Relaxed surfaces of YV3O9 (P21/m)

Miller indices refer to the conventional cell with roughly a = 4.9 Å, b = 9.3 Å, c = 7.2 Å, beta = 100.0°. A slab's termination, or an adsorbate's site, needn't be the most stable one. Unless it was free, the lattice is the bulk crystal's, which may come from another functional.

A (111) slab (72 O, 24 V and 8 Y atoms), relaxed in r2SCAN:
104
Lattice="9.3853 0 0 3.0786 10.049 0 0 0 29.9701" pbc="T T F"
O 9.537 7.731 7.617
O 3.764 3.69 8.642
O 7.65 5.009 8.625
O 10.203 3.526 8.72
V 9.564 8.056 9.153
O 10.049 9.872 9.152
O 4.408 9.58 9.256
O 6.502 2.498 9.472
V 2.407 3.191 9.464
V 9.033 4.674 9.506
Y 5.676 4.564 9.612
O 7.963 8.296 9.66
O 3.922 6.086 9.811
O 9.988 6.202 9.863
O 11.543 7.995 9.942
O 2.681 1.682 10.098
V 6.71 1.082 10.313
V 3.24 9.339 10.375
V 2.476 6.21 10.588
Y 6.399 9.599 10.648
O 2.308 4.298 10.849
O 5.232 0.624 10.894
O 8.613 0.742 10.936
O 8.499 4.09 10.916
O 6.41 6.254 11.044
O 4.925 3.756 11.695
O 4.218 8.926 11.681
O 7.013 1.981 12.198
O 2.723 6.558 12.167
O 0.972 2.178 12.302
O 10.331 8.58 12.442
V 6.667 6.587 12.629
O 7.063 8.453 12.58
V 8.881 1.601 12.702
O 3.303 0.938 12.799
Y 2.828 3.308 12.926
V 6.036 3.28 12.881
O 8.547 6.504 13.25
O 10.384 4.605 13.347
O 6.954 4.762 13.31
O 5.23 6.774 13.373
O 9.083 0.28 13.663
V 9.437 8.026 13.662
Y 3.347 8.068 13.802
V 6.684 9.749 13.867
V 8.875 4.696 13.965
O 5.028 2.776 14.066
O 8.554 2.87 14.06
O 3.464 4.98 14.413
O 5.268 9.143 14.388
O 8.534 9.382 14.435
O 10.569 7.601 14.837
O 1.895 2.449 15.133
O 3.93 0.667 15.535
O 7.196 0.906 15.582
O 9 5.069 15.558
O 3.91 7.179 15.91
O 7.436 7.273 15.904
V 3.589 5.353 16.005
V 5.78 0.3 16.103
Y 9.117 1.981 16.168
V 3.027 2.023 16.308
O 3.381 9.769 16.308
O 7.234 3.275 16.597
O 2.08 5.444 16.623
O 3.917 3.545 16.72
O 5.51 5.287 16.66
Y 9.636 6.741 17.044
V 6.428 6.769 17.089
O 9.161 9.111 17.171
V 5.797 3.462 17.341
V 3.583 8.448 17.268
O 5.401 1.596 17.39
O 2.133 1.469 17.528
O 11.492 7.871 17.668
O 9.741 3.491 17.803
O 5.451 8.068 17.773
O 8.246 1.123 18.29
O 7.539 6.293 18.276
O 6.054 3.795 18.926
O 3.851 9.307 19.035
O 10.156 5.751 19.121
O 3.965 5.959 19.054
O 7.232 9.425 19.076
Y 6.065 0.45 19.322
V 9.988 3.839 19.382
V 9.224 0.71 19.595
V 5.754 8.967 19.657
O 9.783 8.367 19.872
O 0.921 2.054 20.028
O 2.476 3.847 20.107
O 8.542 3.964 20.159
O 4.5 1.753 20.31
Y 6.787 5.485 20.358
V 3.431 5.375 20.464
V 10.057 6.858 20.507
O 5.962 7.551 20.498
O 8.056 0.469 20.714
O 2.415 0.177 20.818
V 2.9 1.993 20.817
O 4.814 5.04 21.345
O 8.7 6.359 21.328
O 2.261 6.523 21.25
O 2.927 2.318 22.353

A (101) slab (54 O, 18 V and 6 Y atoms), relaxed in r2SCAN with the first 38 atoms held:
78
Lattice="9.3853 0 0 0 9.3662 0 0 0 27.9549" pbc="T T F"
Y 0.285 7.025 11.739
V 6.442 7.025 11.743
O 5.459 5.526 11.858
O 2.186 5.732 11.888
O 2.186 8.317 11.888
O 5.459 8.523 11.858
O 7.199 1.049 12.426
O 7.199 3.634 12.426
O 3.926 0.843 12.456
O 3.926 3.84 12.456
V 2.943 2.342 12.571
Y 9.101 2.342 12.575
O 7.523 7.025 13.023
V 5.779 0.672 13.137
V 5.779 4.011 13.137
O 0.243 0.235 13.481
O 0.243 4.448 13.481
O 1.937 2.342 13.852
O 5.472 2.342 13.919
O 0.835 7.025 14.036
O 4.369 7.025 14.103
O 6.064 4.918 14.474
O 6.064 9.131 14.474
V 0.528 5.355 14.818
V 0.528 8.694 14.818
O 8.169 2.342 14.932
V 3.364 7.025 15.384
Y 6.591 7.025 15.38
O 2.381 5.526 15.499
O 8.493 5.732 15.529
O 8.493 8.317 15.529
O 2.381 8.523 15.499
O 0.847 0.843 16.097
O 4.121 1.049 16.067
O 4.121 3.634 16.067
O 0.847 3.84 16.097
Y 6.022 2.342 16.216
V 9.25 2.342 16.212
O 4.705 2.342 7.959
O 0.812 0.994 8.445
O 0.812 3.689 8.445
O 7.271 0.91 8.631
O 7.271 3.773 8.631
V 6.135 2.342 8.859
Y 2.71 2.342 9.055
V 8.872 0.78 9.404
V 8.872 3.903 9.404
O 3.356 0.31 9.843
O 3.356 4.373 9.843
O 8.834 2.342 10.349
O 5.6 2.342 10.369
O 3.929 7.025 10.445
O 9.178 5.11 10.497
O 7.408 7.025 10.455
O 9.178 8.94 10.497
V 3.612 5.383 11.136
V 3.612 8.666 11.136
O 1.876 2.342 11.267
O 4.431 7.025 16.688
V 2.694 0.7 16.819
V 2.694 3.983 16.819
O 6.514 0.427 17.457
O 2.377 2.342 17.51
O 8.284 2.342 17.5
O 6.514 4.256 17.457
O 0.707 7.025 17.586
O 6.858 7.025 17.606
O 2.951 4.993 18.111
O 2.951 9.057 18.111
V 6.82 5.463 18.551
V 6.82 8.586 18.551
Y 3.597 7.025 18.9
V 0.172 7.025 19.096
O 8.421 5.593 19.324
O 8.421 8.456 19.324
O 5.495 5.677 19.51
O 5.495 8.372 19.51
O 1.602 7.025 19.996

A (100) slab (54 O, 18 V and 6 Y atoms), relaxed in r2SCAN with the first 30 atoms held:
78
Lattice="7.2822 0 0 0 9.3662 0 0 0 30.3762" pbc="T T F"
O 3.911 7.025 12.343
Y 6.474 7.025 12.338
O 1.679 2.342 13.341
Y 6.399 2.342 13.346
O 0.027 0.235 13.867
O 0.027 4.448 13.867
V 3.681 7.025 13.955
O 0.817 7.025 14.052
O 4.678 1.049 14.168
O 4.678 3.634 14.168
O 2.887 5.526 14.546
O 5.256 7.025 14.523
O 2.887 8.523 14.546
V 0.942 5.355 14.882
V 0.942 8.694 14.882
V 3.803 0.672 15.494
V 3.803 4.011 15.494
O 1.858 0.843 15.831
O 1.858 3.84 15.831
O 6.771 2.342 15.853
O 0.067 5.732 16.208
O 0.067 8.317 16.208
O 3.928 2.342 16.324
V 1.064 2.342 16.421
O 4.718 4.918 16.509
O 4.718 9.131 16.509
O 3.066 7.025 17.035
Y 5.628 7.025 17.03
O 0.834 2.342 18.034
Y 5.553 2.342 18.039
O 4.744 7.025 7.742
O 1.063 0.444 8.97
O 1.063 4.239 8.97
Y 7.167 2.342 9.061
O 1.714 7.025 9.214
V 4.515 7.025 9.311
O 5.453 1 9.407
O 5.453 3.684 9.407
O 3.668 5.491 9.907
O 3.668 8.558 9.907
V 1.764 5.389 9.984
V 1.764 8.66 9.984
O 5.977 7.025 10.081
V 4.605 0.656 10.796
V 4.605 4.027 10.796
O 2.681 0.904 11.11
O 2.681 3.779 11.11
O 0.267 2.342 11.219
O 0.876 5.682 11.322
O 0.876 8.367 11.322
O 4.772 2.342 11.592
V 1.903 2.342 11.741
O 5.532 4.877 11.839
O 5.532 9.172 11.839
O 6.495 0.194 18.537
O 6.495 4.489 18.537
V 2.842 7.025 18.635
O 7.255 7.025 18.785
O 3.869 0.999 19.055
O 3.869 3.684 19.055
O 4.478 7.025 19.158
O 2.064 5.587 19.267
O 2.064 8.462 19.267
V 0.14 5.339 19.581
V 0.14 8.71 19.581
O 6.05 2.342 20.295
V 2.981 0.706 20.392
V 2.981 3.977 20.392
O 1.077 0.808 20.47
O 1.077 3.875 20.47
O 6.574 5.683 20.97
O 6.574 8.367 20.97
V 0.23 2.342 21.066
O 3.031 2.342 21.162
Y 4.86 7.025 21.316
O 3.682 5.127 21.406
O 3.682 8.923 21.406
O 0.001 2.342 22.635
